Relaxed surfaces of AgYF4 (Pnma)

Miller indices refer to the conventional cell with roughly a = 5.8 Å, b = 3.6 Å, c = 15.1 Å. A slab's termination, or an adsorbate's site, needn't be the most stable one. Unless it was free, the lattice is the bulk crystal's, which may come from another functional.

A (001) slab (4 Ag, 16 F and 4 Y atoms), relaxed in r2SCAN:
24
Lattice="3.5604 0 0 0 5.8214 0 0 0 29.0624" pbc="T T F"
Ag 2.67 4.517 7.875
F 0.89 0.232 7.953
F 2.67 2.333 8.591
Y 0.89 1.487 9.775
F 2.67 0.001 9.922
F 0.89 3.766 10.203
F 2.67 2.168 11.202
F 0.89 0.104 11.704
Y 2.67 4.389 11.704
F 0.89 3.483 12.789
F 2.67 5.324 13.719
Ag 0.89 1.303 13.878
Ag 0.89 4.214 15.185
F 2.67 2.413 15.343
F 0.89 0.572 16.273
Y 2.67 1.478 17.359
F 0.89 3.015 17.359
F 2.67 5.079 17.861
F 0.89 0.855 18.859
F 2.67 2.912 19.14
Y 0.89 4.397 19.288
F 2.67 5.243 20.471
F 0.89 3.143 21.11
Ag 2.67 1.607 21.188

A (102) slab (12 Ag, 48 F and 12 Y atoms), relaxed in r2SCAN:
72
Lattice="3.5604 0 0 0 19.0451 0 0 0 28.4568" pbc="T T F"
F 0.89 18.184 7.575
F 2.67 7.033 7.902
Ag 2.67 4.541 8.268
Ag 0.89 13.805 8.309
F 0.89 2.978 8.372
F 2.67 9.438 8.648
F 0.89 15.981 8.554
F 0.89 11.607 8.802
Y 2.67 17.626 8.817
F 2.67 0.816 8.97
Y 0.89 7.867 9.09
F 0.89 5.775 9.63
F 2.67 13.331 9.906
Y 0.89 1.735 10.149
F 0.89 18.372 10.139
Y 2.67 11.111 10.21
F 2.67 3.121 10.358
F 2.67 7.638 10.506
F 0.89 9.649 10.536
F 2.67 16.402 10.69
Ag 0.89 14.688 11.051
Ag 2.67 5.272 11.382
F 0.89 12.041 11.438
F 2.67 0.875 11.556
F 0.89 2.675 12.261
Ag 0.89 17.401 12.406
F 2.67 10.496 12.461
F 0.89 6.225 12.903
Ag 2.67 8.036 12.895
F 2.67 12.969 13.289
F 0.89 15.04 13.384
F 0.89 0.471 13.56
Y 2.67 1.928 13.582
F 2.67 4.265 13.636
Y 0.89 11.45 13.675
F 0.89 9.305 14.246
F 2.67 16.858 14.21
F 0.89 2.853 14.821
Y 2.67 14.713 14.782
Y 0.89 5.19 14.875
F 2.67 6.646 14.897
F 2.67 11.122 15.073
F 0.89 13.193 15.168
F 2.67 0.892 15.554
Ag 0.89 18.127 15.562
F 0.89 15.667 15.995
Ag 2.67 8.762 16.051
F 2.67 4.443 16.195
F 0.89 6.243 16.901
F 2.67 14.122 17.019
Ag 0.89 1.845 17.075
Ag 2.67 11.474 17.405
F 0.89 9.76 17.767
F 2.67 16.514 17.921
F 0.89 18.525 17.95
F 0.89 3.996 18.098
Y 0.89 15.051 18.247
Y 2.67 5.383 18.307
F 2.67 7.791 18.318
F 0.89 12.832 18.55
F 2.67 1.343 18.827
Y 2.67 18.296 19.367
F 0.89 6.302 19.486
Y 0.89 8.537 19.64
F 2.67 14.555 19.654
F 0.89 16.724 19.808
F 2.67 10.181 19.903
F 2.67 4.139 20.085
Ag 2.67 12.358 20.148
Ag 0.89 2.577 20.189
F 0.89 0.085 20.555
F 2.67 7.978 20.882

A (013) slab (16 Ag, 64 F and 16 Y atoms), relaxed in r2SCAN:
96
Lattice="5.8214 0 0 0 18.4729 0 0 0 26.5315" pbc="T T F"
F 1.709 6.463 7.676
F 3.024 9.073 7.723
F 1.202 15.699 7.676
F 5.708 18.309 7.723
F 3.6 3.111 8.069
F 5.132 12.347 8.069
F 2.359 0.635 8.164
F 0.552 9.872 8.164
Ag 1.613 4.289 8.416
Ag 1.297 13.526 8.416
Y 4.394 1.199 8.726
Y 4.338 10.436 8.726
Y 1.454 8.037 9.024
Y 1.457 17.274 9.024
F 0.022 2.766 9.406
F 5.008 8.235 9.423
F 2.888 12.002 9.406
F 3.724 17.472 9.423
Ag 4.362 4.816 9.589
Ag 4.37 14.052 9.589
F 0.525 5.958 9.964
F 2.386 15.194 9.964
F 0.087 0.225 10.253
F 2.824 9.462 10.253
F 2.958 6.896 10.481
F 5.774 16.133 10.481
F 3.521 1.216 10.789
F 5.211 10.453 10.789
F 2.467 4.227 10.93
F 0.444 13.464 10.93
Ag 1.251 2.037 11.425
F 0.814 8.111 11.398
Ag 1.659 11.273 11.425
F 2.096 17.348 11.398
Y 4.385 8.419 11.615
Y 4.348 17.655 11.615
Y 1.45 5.919 11.987
Y 1.46 15.156 11.987
Ag 4.225 3.064 12.268
F 4.999 6.236 12.255
Ag 4.507 12.301 12.268
F 3.733 15.473 12.255
F 5.263 0.85 12.82
F 0.535 3.979 12.797
F 3.469 10.086 12.82
F 2.376 13.216 12.797
F 2.854 7.414 13.04
F 0.056 16.651 13.04
F 2.967 4.883 13.492
F 5.765 14.119 13.492
F 2.353 2.211 13.711
F 5.286 8.318 13.734
F 0.558 11.447 13.711
F 3.446 17.554 13.734
F 0.822 6.061 14.276
Ag 1.597 9.233 14.263
F 2.089 15.297 14.276
Ag 1.314 18.469 14.263
Y 4.371 6.378 14.545
Y 4.361 15.614 14.545
Y 1.437 3.878 14.917
Y 1.474 13.115 14.917
Ag 4.162 1.024 15.106
F 5.007 4.186 15.134
Ag 4.57 10.26 15.106
F 3.725 13.422 15.134
F 3.355 8.07 15.602
F 5.378 17.306 15.602
F 0.611 1.844 15.743
F 2.3 11.081 15.743
F 2.863 5.401 16.051
F 0.047 14.637 16.051
F 2.998 2.835 16.278
F 5.734 12.072 16.278
F 5.297 6.339 16.568
F 3.435 15.575 16.568
Ag 1.459 7.481 16.942
Ag 1.451 16.718 16.942
F 2.933 0.295 17.125
F 0.814 4.062 17.109
F 5.799 9.531 17.125
F 2.097 13.298 17.109
Y 4.368 4.26 17.508
Y 4.364 13.496 17.508
Y 1.483 1.861 17.806
Y 1.428 11.098 17.806
Ag 4.208 8.008 18.115
Ag 4.524 17.244 18.115
F 5.27 2.425 18.368
F 3.462 11.662 18.368
F 2.221 9.186 18.463
F 0.689 18.423 18.463
F 2.797 3.224 18.809
F 0.113 12.46 18.809
F 4.112 5.834 18.856
F 4.62 15.071 18.856

A (101) slab (8 Ag, 32 F and 8 Y atoms), relaxed in r2SCAN:
48
Lattice="3.5604 0 0 0 16.157 0 0 0 27.335" pbc="T T F"
F 0.89 1.162 7.907
F 2.67 14.968 8.006
Ag 2.67 2.686 8.255
F 2.67 5.207 8.524
Y 0.89 15.595 9.193
F 0.89 3.508 9.84
F 2.67 0.674 9.89
Y 0.89 5.681 9.894
F 2.67 7.29 9.945
F 2.67 14.181 10.383
F 0.89 9.299 10.747
Ag 0.89 11.617 10.796
F 2.67 5.024 11.17
Ag 2.67 2.495 11.389
F 0.89 15.799 11.51
F 0.89 6.931 11.82
Y 2.67 8.449 11.937
F 2.67 10.666 12.213
F 0.89 13.364 12.238
Y 2.67 14.773 12.598
F 0.89 2.913 13.103
F 2.67 0.836 13.283
F 0.89 8.964 13.418
Ag 2.67 4.702 13.491
Ag 0.89 11.455 13.844
F 2.67 7.193 13.917
F 0.89 15.321 14.052
F 2.67 13.244 14.232
Y 0.89 1.384 14.737
F 2.67 2.793 15.097
F 0.89 5.491 15.122
Y 0.89 7.708 15.398
F 2.67 9.226 15.515
F 2.67 0.358 15.825
Ag 0.89 13.662 15.946
F 0.89 11.133 16.165
Ag 2.67 4.54 16.539
F 2.67 6.858 16.588
F 0.89 1.976 16.952
F 0.89 8.867 17.39
Y 2.67 10.476 17.441
F 0.89 15.483 17.445
F 2.67 12.649 17.495
Y 2.67 0.562 18.142
F 0.89 10.951 18.811
Ag 0.89 13.471 19.08
F 0.89 1.189 19.329
F 2.67 14.995 19.428
